Relaxed structures: CaMgAsI

Superlattices of CaMgAsI and CaMgAsBr were built with (001) interfaces. Each has n planes of I and then n of Br, and n was varied. Indices refer to the conventional cell of the ordered crystal (Pmm2). Each stands free: its atoms and lattice relaxed, so the two kinds of layer share one in-plane lattice. The two pure crystals are given unstrained, in the same structure.

Ca2Mg2As2IBr (Pmm2), 2 + 2 superlattice, relaxed in PBEsol (VASP):
{"group": "Pmm2", "cell": {"a": 4.542, "b": 4.715, "c": 25.3}, "sites": [["As", "1b", 0, 0.5, 0.0868], ["As", "1b", 0, 0.5, 0.322], ["As", "1b", 0, 0.5, 0.5574], ["As", "1b", 0, 0.5, 0.8221], ["Br", "1c", 0.5, 0, 0.2162], ["Br", "1c", 0.5, 0, 0.4515], ["Ca", "1a", 0, 0, 0.1456], ["Ca", "1a", 0, 0, 0.3808], ["Ca", "1a", 0, 0, 0.6163], ["Ca", "1a", 0, 0, 0.8811], ["I", "1c", 0.5, 0, 0.7014], ["I", "1c", 0.5, 0, 0.9661], ["Mg", "1d", 0.5, 0.5, 0.0436], ["Mg", "1d", 0.5, 0.5, 0.2794], ["Mg", "1d", 0.5, 0.5, 0.5147], ["Mg", "1d", 0.5, 0.5, 0.7788]]}
